Relaxed structures from a DFT study of interstitial He at the I2 stacking fault on (0001) in Os (P63/mmc)

They can include metastable forms and reference structures, such as a clean host or a free molecule. Learned potentials proposed many of the starting structures, and made any amorphous part.

A guest at one site (HeOs144), relaxed in r2SCAN:
145
Lattice="8.2144 -4.7426 0 0 9.4852 0 -1.3691 -0.7904 25.9871" pbc="T T T"
Os 6.845 -3.953 2.113
Os 2.737 -1.581 2.114
Os 5.476 -1.581 2.114
Os 1.368 0.789 2.115
Os 4.107 0.789 2.112
Os 6.844 0.789 2.115
Os -0.001 3.161 2.114
Os 2.737 3.161 2.112
Os 5.476 3.162 2.115
Os 1.369 5.532 2.114
Os 4.106 5.532 2.115
Os -0.001 7.904 2.113
Os 4.106 -2.372 4.268
Os 6.843 -2.372 4.271
Os -0.001 -0.001 4.271
Os 2.737 0.001 4.269
Os 5.475 0 4.272
Os 1.369 2.37 4.269
Os 4.105 2.37 4.271
Os 6.845 2.37 4.27
Os -0.001 4.742 4.268
Os 2.737 4.742 4.272
Os 5.475 4.742 4.27
Os 1.368 7.112 4.271
Os 6.846 -3.953 6.434
Os 2.738 -1.58 6.433
Os 5.474 -1.58 6.437
Os 1.369 0.79 6.438
Os 4.107 0.789 6.438
Os 6.844 0.788 6.438
Os 0 3.161 6.433
Os 2.737 3.162 6.438
Os 5.476 3.161 6.433
Os 1.369 5.531 6.437
Os 4.105 5.533 6.438
Os -0.001 7.905 6.434
Os 4.108 -2.372 8.572
Os 6.848 -2.364 8.575
Os 0.002 0.001 8.581
Os 2.74 -0.001 8.577
Os 5.476 0 8.581
Os 1.369 2.373 8.577
Os 4.104 2.369 8.573
Os 6.84 2.369 8.573
Os -0.001 4.743 8.572
Os 2.738 4.742 8.581
Os 5.472 4.739 8.573
Os 1.377 7.112 8.575
Os 6.799 -3.916 10.681
Os 2.737 -1.586 10.733
Os 5.477 -1.591 10.743
Os 1.379 0.796 10.732
Os 4.1 0.793 10.741
Os 6.841 0.794 10.744
Os -0.005 3.163 10.733
Os 2.737 3.153 10.741
Os 5.462 3.153 10.726
Os 1.361 5.538 10.743
Os 4.109 5.527 10.744
Os 0.009 7.846 10.681
He -0.176 -0.102 12.499
Os 5.482 -3.157 13.006
Os 1.564 -0.846 13.021
Os 4.11 -0.811 13.008
Os 6.872 -0.775 13.003
Os 2.747 1.586 13.012
Os 5.474 1.579 13
Os 0.049 1.777 13.021
Os 1.352 3.964 13.008
Os 4.105 3.95 13
Os 0.007 6.326 13.006
Os 2.765 6.339 13.003
Os 6.648 3.838 13.052
Os 4.119 -2.376 15.182
Os 6.847 -2.37 15.17
Os 0 0 15.165
Os 2.749 0.008 15.18
Os 5.479 -0.002 15.172
Os 1.381 2.376 15.18
Os 4.101 2.368 15.186
Os 6.848 2.359 15.182
Os 2.738 4.745 15.172
Os 0.002 4.755 15.182
Os 5.467 4.751 15.182
Os 1.371 7.114 15.17
Os 5.481 -3.16 17.325
Os 1.37 -0.787 17.306
Os 4.111 -0.791 17.312
Os 6.848 -0.79 17.31
Os 0.003 1.58 17.306
Os 2.743 1.583 17.326
Os 5.478 1.58 17.312
Os 1.371 3.956 17.312
Os 4.107 3.954 17.312
Os 6.847 3.953 17.314
Os 0.004 6.326 17.325
Os 2.74 6.325 17.31
Os 4.109 -2.37 19.482
Os 6.85 -2.37 19.479
Os 0.004 0.002 19.481
Os 2.74 0 19.478
Os 5.48 0.001 19.48
Os 1.37 2.373 19.478
Os 4.111 2.373 19.484
Os 6.847 2.373 19.477
Os 0.003 4.743 19.482
Os 2.741 4.745 19.48
Os 5.479 4.742 19.477
Os 1.373 7.117 19.479
Os 5.479 -3.161 21.638
Os 1.371 -0.788 21.635
Os 4.11 -0.789 21.637
Os 6.848 -0.79 21.637
Os 0.003 1.581 21.635
Os 2.74 1.582 21.639
Os 5.479 1.582 21.637
Os 1.373 3.954 21.637
Os 4.11 3.954 21.637
Os 6.849 3.954 21.636
Os 0.002 6.325 21.638
Os 2.74 6.325 21.637
Os 4.108 -2.371 23.79
Os 6.847 -2.371 23.789
Os 0.001 0 23.794
Os 2.739 0 23.789
Os 5.478 0 23.791
Os 1.37 2.371 23.789
Os 4.109 2.372 23.79
Os 6.846 2.373 23.788
Os 0.001 4.742 23.79
Os 2.739 4.743 23.791
Os 5.478 4.742 23.788
Os 1.37 7.115 23.789
Os 5.477 -3.162 25.949
Os 1.37 -0.79 25.948
Os 4.108 -0.79 25.947
Os 6.846 -0.79 25.947
Os 0.001 1.581 25.948
Os 2.739 1.581 25.948
Os 5.477 1.581 25.947
Os 1.37 3.952 25.947
Os 4.108 3.952 25.947
Os 6.845 3.952 25.949
Os 0.001 6.324 25.949
Os 2.739 6.323 25.947

A guest at one site (HeOs144), relaxed in r2SCAN:
145
Lattice="8.2144 -4.7426 0 0 9.4852 0 -1.3691 -0.7904 25.9871" pbc="T T T"
Os 6.844 -3.953 2.106
Os 2.737 -1.58 2.107
Os 5.476 -1.581 2.107
Os 1.369 0.79 2.109
Os 4.106 0.79 2.108
Os 6.844 0.79 2.107
Os 0 3.16 2.107
Os 2.737 3.161 2.108
Os 5.475 3.161 2.107
Os 1.369 5.533 2.107
Os 4.106 5.532 2.107
Os -0.001 7.904 2.106
Os 4.105 -2.37 4.262
Os 6.846 -2.371 4.261
Os -0.002 -0.001 4.266
Os 2.738 -0.001 4.266
Os 5.477 -0.001 4.266
Os 1.369 2.372 4.266
Os 4.107 2.371 4.267
Os 6.842 2.372 4.261
Os 0 4.74 4.262
Os 2.738 4.743 4.266
Os 5.475 4.74 4.261
Os 1.37 7.115 4.261
Os 6.84 -3.951 6.424
Os 2.738 -1.574 6.438
Os 5.479 -1.586 6.425
Os 1.371 0.791 6.425
Os 4.107 0.791 6.426
Os 6.853 0.791 6.425
Os 0.006 3.158 6.438
Os 2.739 3.161 6.426
Os 5.47 3.158 6.437
Os 1.366 5.538 6.425
Os 4.112 5.539 6.425
Os -0.002 7.899 6.424
Os -0.022 -0.013 8.543
Os 5.5 -0.013 8.546
Os 2.739 4.769 8.546
Os 4.111 -2.367 8.565
Os 6.849 -2.375 8.565
Os 2.738 0.003 8.581
Os 1.372 2.37 8.581
Os 4.107 2.371 8.581
Os 6.844 2.368 8.564
Os 0.006 4.743 8.565
Os 5.473 4.743 8.564
Os 1.368 7.119 8.565
Os 6.816 -3.961 10.734
Os 2.736 -1.555 10.747
Os 5.487 -1.602 10.736
Os 1.164 0.672 10.685
Os 4.303 0.675 10.687
Os 6.865 0.782 10.734
Os 0.021 3.147 10.747
Os 5.452 3.147 10.747
Os 2.736 3.389 10.687
Os 1.356 5.553 10.736
Os 4.11 5.554 10.734
Os -0.022 7.883 10.734
He 2.725 1.573 11.326
Os 5.483 -3.157 12.997
Os 1.39 -0.79 12.996
Os 4.092 -0.79 12.993
Os 6.87 -0.801 13.008
Os 0.011 1.599 12.996
Os 5.471 1.598 12.994
Os 1.362 3.939 12.993
Os 4.119 3.938 12.994
Os 6.827 3.941 13.009
Os 0.007 6.327 12.997
Os 2.742 6.35 13.008
Os 2.745 1.585 13.217
Os 4.107 -2.374 15.168
Os 6.843 -2.371 15.168
Os -0.006 -0.003 15.167
Os 2.736 -0.029 15.193
Os 5.479 -0.004 15.167
Os 1.343 2.384 15.193
Os 4.132 2.386 15.194
Os 6.846 2.371 15.168
Os -0.003 4.744 15.168
Os 2.736 4.747 15.167
Os 5.476 4.743 15.168
Os 1.368 7.112 15.168
Os 5.476 -3.163 17.312
Os 1.362 -0.794 17.312
Os 4.113 -0.794 17.312
Os 6.845 -0.791 17.311
Os -0.006 1.576 17.312
Os 2.737 1.58 17.324
Os 5.481 1.576 17.312
Os 1.369 3.959 17.312
Os 4.106 3.958 17.312
Os 6.845 3.952 17.311
Os -0.001 6.323 17.312
Os 2.737 6.323 17.311
Os 4.107 -2.372 19.475
Os 6.845 -2.371 19.475
Os -0.001 -0.001 19.481
Os 2.738 -0.002 19.475
Os 5.478 -0.001 19.48
Os 1.368 2.372 19.475
Os 4.109 2.372 19.475
Os 6.846 2.373 19.475
Os 0 4.742 19.475
Os 2.738 4.744 19.48
Os 5.478 4.742 19.475
Os 1.37 7.113 19.475
Os 5.477 -3.161 21.633
Os 1.37 -0.79 21.632
Os 4.108 -0.79 21.632
Os 6.847 -0.791 21.635
Os 0 1.581 21.632
Os 2.739 1.581 21.635
Os 5.477 1.581 21.631
Os 1.369 3.952 21.632
Os 4.108 3.952 21.631
Os 6.845 3.952 21.636
Os 0.001 6.324 21.633
Os 2.739 6.325 21.635
Os 4.107 -2.372 23.786
Os 6.845 -2.371 23.786
Os -0.001 0 23.785
Os 2.738 0 23.783
Os 5.476 0 23.787
Os 1.369 2.371 23.783
Os 4.107 2.371 23.785
Os 6.845 2.371 23.786
Os 0 4.743 23.786
Os 2.738 4.742 23.787
Os 5.476 4.742 23.786
Os 1.369 7.113 23.786
Os 5.477 -3.162 25.941
Os 1.369 -0.79 25.94
Os 4.106 -0.79 25.943
Os 6.846 -0.791 25.942
Os 0.001 1.581 25.94
Os 2.738 1.581 25.943
Os 5.475 1.581 25.941
Os 1.369 3.951 25.943
Os 4.107 3.951 25.941
Os 6.845 3.952 25.944
Os 0 6.324 25.941
Os 2.738 6.324 25.942

A guest at one site (HeOs144), relaxed in r2SCAN:
145
Lattice="8.2144 -4.7426 0 0 9.4852 0 -1.3691 -0.7904 25.9871" pbc="T T T"
Os 6.845 -3.951 2.11
Os 2.737 -1.578 2.106
Os 5.475 -1.579 2.106
Os 1.367 0.792 2.109
Os 4.107 0.792 2.107
Os 6.843 0.792 2.107
Os -0.001 3.163 2.106
Os 2.737 3.164 2.107
Os 5.476 3.164 2.106
Os 1.368 5.535 2.107
Os 4.105 5.535 2.106
Os -0.001 7.907 2.107
Os 4.107 -2.368 4.262
Os 6.842 -2.369 4.262
Os -0.002 0.003 4.262
Os 2.739 0.005 4.265
Os 5.474 0.002 4.264
Os 1.37 2.376 4.266
Os 4.107 2.374 4.259
Os 6.844 2.374 4.266
Os -0.001 4.748 4.26
Os 2.736 4.747 4.264
Os 5.475 4.748 4.264
Os 1.367 7.116 4.263
Os 6.844 -3.946 6.434
Os 2.736 -1.579 6.419
Os 5.476 -1.577 6.432
Os 1.369 0.796 6.422
Os 4.11 0.796 6.431
Os 6.846 0.793 6.429
Os -0.006 3.168 6.414
Os 2.743 3.171 6.429
Os 5.474 3.167 6.423
Os 1.369 5.539 6.433
Os 4.107 5.54 6.43
Os 0.001 7.907 6.428
Os 4.103 -2.364 8.568
Os 6.846 -2.366 8.575
Os -0.008 0 8.563
Os 2.752 -0.003 8.556
Os 5.479 0.002 8.574
Os 1.37 2.404 8.552
Os 4.115 2.38 8.563
Os 6.835 2.373 8.562
Os 0 4.744 8.563
Os 5.474 4.747 8.57
Os 2.741 4.754 8.574
Os 1.371 7.119 8.573
Os 1.465 0.91 10.587
Os 6.797 -3.947 10.729
Os 2.746 -1.578 10.742
Os 5.457 -1.592 10.739
Os 4.1 0.786 10.743
Os 6.852 0.798 10.74
Os -0.006 3.174 10.738
Os 2.73 3.17 10.74
Os 5.48 3.17 10.735
Os 1.355 5.535 10.743
Os 4.116 5.554 10.742
Os -0.067 7.799 10.686
He 0.665 0.073 11.896
Os 5.479 -3.168 13.004
Os 4.102 -0.786 12.994
Os 6.855 -0.796 13.001
Os 2.758 1.585 12.999
Os 5.464 1.591 13.001
Os 1.364 3.946 12.995
Os 4.121 3.932 12.999
Os 6.813 3.943 13.006
Os -0.003 6.311 13.003
Os 2.738 6.316 13
Os 1.459 -0.926 13.14
Os -0.075 1.699 13.073
Os 4.11 -2.379 15.176
Os 6.829 -2.371 15.179
Os -0.01 -0.003 15.173
Os 2.746 0.003 15.182
Os 5.473 -0.001 15.167
Os 1.369 2.368 15.169
Os 4.101 2.363 15.172
Os 6.841 2.366 15.166
Os -0.003 4.742 15.177
Os 2.737 4.731 15.166
Os 5.47 4.738 15.169
Os 1.366 7.082 15.187
Os 5.472 -3.167 17.317
Os 1.366 -0.795 17.317
Os 4.107 -0.796 17.309
Os 6.842 -0.791 17.31
Os -0.001 1.577 17.313
Os 2.734 1.578 17.32
Os 5.474 1.577 17.309
Os 1.366 3.947 17.307
Os 4.105 3.946 17.309
Os 6.842 3.947 17.303
Os -0.008 6.317 17.325
Os 2.741 6.315 17.311
Os 4.106 -2.374 19.48
Os 6.844 -2.374 19.474
Os -0.003 -0.003 19.477
Os 2.738 -0.004 19.476
Os 5.474 -0.002 19.476
Os 1.367 2.37 19.477
Os 4.108 2.369 19.476
Os 6.842 2.37 19.478
Os -0.001 4.738 19.48
Os 2.736 4.739 19.476
Os 5.475 4.737 19.477
Os 1.369 7.11 19.474
Os 5.477 -3.164 21.633
Os 1.369 -0.792 21.631
Os 4.107 -0.792 21.632
Os 6.844 -0.792 21.632
Os 0 1.579 21.634
Os 2.737 1.579 21.631
Os 5.476 1.579 21.635
Os 1.37 3.951 21.633
Os 4.107 3.951 21.634
Os 6.846 3.951 21.629
Os -0.001 6.322 21.633
Os 2.738 6.321 21.633
Os 4.106 -2.371 23.786
Os 6.845 -2.372 23.783
Os 0 -0.001 23.785
Os 2.737 0 23.785
Os 5.475 0 23.787
Os 1.368 2.37 23.785
Os 4.107 2.371 23.784
Os 6.845 2.371 23.784
Os -0.001 4.742 23.786
Os 2.737 4.742 23.786
Os 5.476 4.742 23.784
Os 1.368 7.114 23.783
Os 5.476 -3.161 25.942
Os 1.368 -0.789 25.945
Os 4.107 -0.79 25.94
Os 6.845 -0.789 25.94
Os 0 1.581 25.945
Os 2.737 1.581 25.942
Os 5.476 1.582 25.943
Os 1.368 3.953 25.94
Os 4.107 3.953 25.942
Os 6.845 3.954 25.939
Os -0.001 6.325 25.942
Os 2.738 6.324 25.941

A guest at one site (HeOs144), relaxed in r2SCAN:
145
Lattice="8.2144 -4.7426 0 0 9.4852 0 -1.3691 -0.7904 25.9871" pbc="T T T"
Os 6.845 -3.953 2.117
Os 2.737 -1.582 2.116
Os 5.475 -1.582 2.115
Os 1.368 0.789 2.116
Os 4.106 0.789 2.116
Os 6.844 0.79 2.116
Os -0.001 3.161 2.115
Os 2.737 3.161 2.115
Os 5.476 3.161 2.116
Os 1.368 5.532 2.117
Os 4.106 5.532 2.115
Os -0.001 7.903 2.115
Os 4.107 -2.372 4.275
Os 6.845 -2.372 4.275
Os 0 0 4.275
Os 2.738 -0.001 4.275
Os 5.476 -0.001 4.275
Os 1.369 2.37 4.275
Os 4.107 2.371 4.275
Os 6.845 2.37 4.276
Os 0 4.742 4.275
Os 2.738 4.742 4.275
Os 5.476 4.742 4.275
Os 1.369 7.113 4.275
Os 6.847 -3.952 6.442
Os 2.738 -1.582 6.442
Os 5.477 -1.581 6.439
Os 1.369 0.791 6.442
Os 4.109 0.791 6.441
Os 6.845 0.791 6.442
Os 0.001 3.161 6.44
Os 2.739 3.162 6.439
Os 5.477 3.16 6.442
Os 1.371 5.533 6.442
Os 4.107 5.533 6.44
Os 0.001 7.904 6.439
Os 4.11 -2.372 8.578
Os 6.846 -2.369 8.578
Os 0.001 -0.001 8.58
Os 2.739 0 8.577
Os 5.476 -0.001 8.578
Os 1.371 2.373 8.578
Os 4.107 2.371 8.578
Os 6.849 2.373 8.58
Os 0.001 4.744 8.577
Os 2.741 4.742 8.578
Os 5.479 4.742 8.577
Os 1.369 7.115 8.58
Os 6.844 -3.957 10.747
Os 2.731 -1.584 10.746
Os 5.472 -1.584 10.737
Os 1.363 0.785 10.746
Os 4.1 0.786 10.737
Os 6.843 0.792 10.747
Os -0.003 3.163 10.735
Os 2.734 3.158 10.737
Os 5.477 3.158 10.747
Os 1.364 5.534 10.747
Os 4.107 5.529 10.735
Os -0.004 7.901 10.751
Os 5.484 -3.165 12.996
Os 1.389 -0.779 12.985
Os 4.107 -0.787 12.996
Os 6.852 -0.784 12.996
Os 0.004 1.607 12.963
Os 2.742 1.578 12.996
Os 5.458 1.57 12.962
Os 1.371 3.96 12.996
Os 4.116 3.954 12.996
Os 6.833 3.966 12.983
Os 0.006 6.305 12.983
Os 2.763 6.313 12.963
He -0.007 7.9 15.033
Os 4.114 -2.386 15.163
Os 6.851 -2.36 15.163
Os 2.75 0.006 15.164
Os 5.46 -0.003 15.163
Os 0.001 0.192 15.168
Os 6.674 2.272 15.169
Os 1.361 2.384 15.163
Os 4.097 2.358 15.163
Os -0.001 4.727 15.165
Os 2.752 4.741 15.163
Os 5.462 4.749 15.165
Os 1.537 7.018 15.168
Os 5.478 -3.16 17.314
Os 1.369 -0.791 17.301
Os 4.107 -0.795 17.315
Os 6.842 -0.79 17.315
Os 0 1.608 17.34
Os 2.735 1.582 17.315
Os 5.452 1.566 17.341
Os 4.106 3.948 17.315
Os 1.372 3.952 17.314
Os 6.845 3.952 17.3
Os 0 6.322 17.3
Os 2.762 6.309 17.34
Os 4.111 -2.372 19.483
Os 6.845 -2.369 19.483
Os 0.001 0.001 19.468
Os 2.737 -0.001 19.472
Os 5.476 -0.003 19.483
Os 1.371 2.374 19.483
Os 4.105 2.371 19.483
Os 6.844 2.37 19.468
Os 0.001 4.746 19.472
Os 2.74 4.74 19.483
Os 5.48 4.741 19.472
Os 1.371 7.113 19.468
Os 5.478 -3.164 21.638
Os 1.37 -0.791 21.632
Os 4.106 -0.79 21.638
Os 6.848 -0.789 21.638
Os 0.001 1.58 21.638
Os 2.738 1.579 21.638
Os 5.478 1.582 21.638
Os 1.369 3.954 21.638
Os 4.11 3.953 21.638
Os 6.847 3.952 21.633
Os 0.001 6.325 21.633
Os 2.738 6.324 21.638
Os 4.108 -2.372 23.791
Os 6.846 -2.371 23.791
Os 0 -0.001 23.792
Os 2.737 -0.001 23.793
Os 5.476 0 23.792
Os 1.369 2.371 23.791
Os 4.107 2.37 23.792
Os 6.846 2.371 23.791
Os 0 4.743 23.793
Os 2.739 4.742 23.791
Os 5.477 4.741 23.793
Os 1.369 7.114 23.792
Os 5.476 -3.162 25.949
Os 1.369 -0.791 25.949
Os 4.107 -0.791 25.949
Os 6.845 -0.791 25.949
Os 0 1.58 25.949
Os 2.738 1.58 25.949
Os 5.476 1.58 25.949
Os 1.369 3.951 25.949
Os 4.107 3.952 25.949
Os 6.846 3.952 25.949
Os 0 6.323 25.949
Os 2.738 6.323 25.949

A guest at one site (HeOs144), relaxed in r2SCAN:
145
Lattice="8.2144 -4.7426 0 0 9.4852 0 -1.3691 -0.7904 25.9871" pbc="T T T"
Os 6.841 -3.952 2.127
Os 2.737 -1.579 2.118
Os 5.477 -1.585 2.126
Os 1.367 0.789 2.11
Os 4.107 0.789 2.111
Os 6.848 0.791 2.126
Os 0.001 3.16 2.118
Os 2.737 3.162 2.111
Os 5.473 3.16 2.118
Os 1.366 5.535 2.126
Os 4.109 5.536 2.126
Os -0.002 7.9 2.127
Os 4.105 -2.37 4.281
Os 6.846 -2.371 4.281
Os 0 0 4.28
Os 2.737 0.001 4.277
Os 5.475 0 4.28
Os 1.369 2.37 4.277
Os 4.105 2.37 4.276
Os 6.842 2.371 4.281
Os 0 4.74 4.281
Os 2.737 4.741 4.28
Os 5.475 4.74 4.281
Os 1.37 7.115 4.281
Os 6.846 -3.952 6.448
Os 2.738 -1.579 6.449
Os 5.477 -1.581 6.448
Os 1.37 0.791 6.446
Os 4.107 0.791 6.446
Os 6.846 0.79 6.447
Os 0.001 3.161 6.449
Os 2.738 3.162 6.446
Os 5.475 3.161 6.449
Os 1.369 5.533 6.448
Os 4.107 5.533 6.447
Os 0 7.905 6.448
Os 4.108 -2.371 8.585
Os 6.846 -2.371 8.585
Os 0.001 0.001 8.584
Os 2.739 0.001 8.585
Os 5.477 0.001 8.584
Os 1.37 2.372 8.585
Os 4.108 2.372 8.585
Os 6.846 2.372 8.585
Os 0.001 4.743 8.585
Os 2.739 4.743 8.584
Os 5.477 4.743 8.585
Os 1.37 7.114 8.585
Os 6.841 -3.956 10.744
Os 2.735 -1.583 10.745
Os 5.472 -1.583 10.743
Os 1.364 0.788 10.744
Os 4.103 0.788 10.745
Os 6.841 0.788 10.743
Os -0.004 3.16 10.745
Os 2.734 3.16 10.745
Os 5.473 3.16 10.744
Os 1.365 5.53 10.743
Os 4.103 5.53 10.743
Os -0.006 7.902 10.744
Os 5.482 -3.159 12.997
Os 1.373 -0.788 12.997
Os 4.11 -0.787 12.998
Os 6.85 -0.79 12.997
Os 0.004 1.584 12.997
Os 2.743 1.584 12.997
Os 5.479 1.583 12.998
Os 1.373 3.953 12.998
Os 4.11 3.953 12.998
Os 6.85 3.955 12.998
Os 0.005 6.327 12.997
Os 2.741 6.327 12.997
Os 4.107 -2.372 15.155
Os 6.845 -2.373 15.155
Os -0.001 0 15.157
Os 2.737 -0.001 15.157
Os 5.476 -0.001 15.155
Os 1.368 2.371 15.157
Os 4.105 2.37 15.155
Os 6.844 2.371 15.155
Os -0.001 4.742 15.155
Os 2.737 4.743 15.155
Os 5.475 4.742 15.155
Os 1.368 7.115 15.155
Os 5.478 -3.162 17.294
Os 1.369 -0.79 17.297
Os 4.107 -0.79 17.294
Os 6.846 -0.793 17.294
Os 0.001 1.58 17.297
Os 2.737 1.58 17.296
Os 5.473 1.581 17.293
Os 4.106 3.95 17.293
Os 1.369 3.952 17.294
Os 6.845 3.952 17.294
Os 0.001 6.325 17.294
Os 2.736 6.325 17.294
Os 4.109 -2.374 19.457
Os 6.848 -2.372 19.465
Os 0 0 19.471
Os 2.74 0 19.471
Os 5.481 0.001 19.457
Os 1.37 2.373 19.471
Os 4.106 2.37 19.465
Os 6.845 2.368 19.457
Os -0.002 4.746 19.457
Os 2.741 4.746 19.457
Os 5.473 4.743 19.457
Os 1.37 7.117 19.465
Os 5.479 -3.164 21.619
Os 1.37 -0.792 21.627
Os 4.131 -0.803 21.596
Os 6.85 -0.79 21.619
Os -0.001 1.583 21.627
Os 2.741 1.582 21.627
Os 5.476 1.579 21.619
Os 6.823 3.94 21.595
Os 1.37 3.979 21.596
Os 4.105 3.953 21.619
Os -0.001 6.327 21.619
Os 2.741 6.327 21.619
Os 4.125 -2.372 23.784
Os 6.834 -2.365 23.785
Os -0.178 -0.102 23.787
Os 2.915 -0.098 23.787
Os 5.487 -0.015 23.783
He 1.363 0.787 23.78
Os 4.119 2.378 23.785
Os 6.827 2.369 23.784
Os 1.372 2.573 23.787
Os 5.465 4.728 23.784
Os 0.008 4.758 23.784
Os 2.73 4.759 23.783
Os 1.369 7.101 23.785
Os 1.369 -0.793 25.948
Os -0.002 1.583 25.948
Os 2.741 1.582 25.948
Os 2.739 -3.16 25.956
Os 5.477 -3.164 25.956
Os 4.129 -0.803 25.978
Os 5.475 1.579 25.956
Os 6.823 3.939 25.979
Os -1.367 3.952 25.956
Os 1.369 3.978 25.978
Os 4.105 3.952 25.956
Os -0.001 6.326 25.956
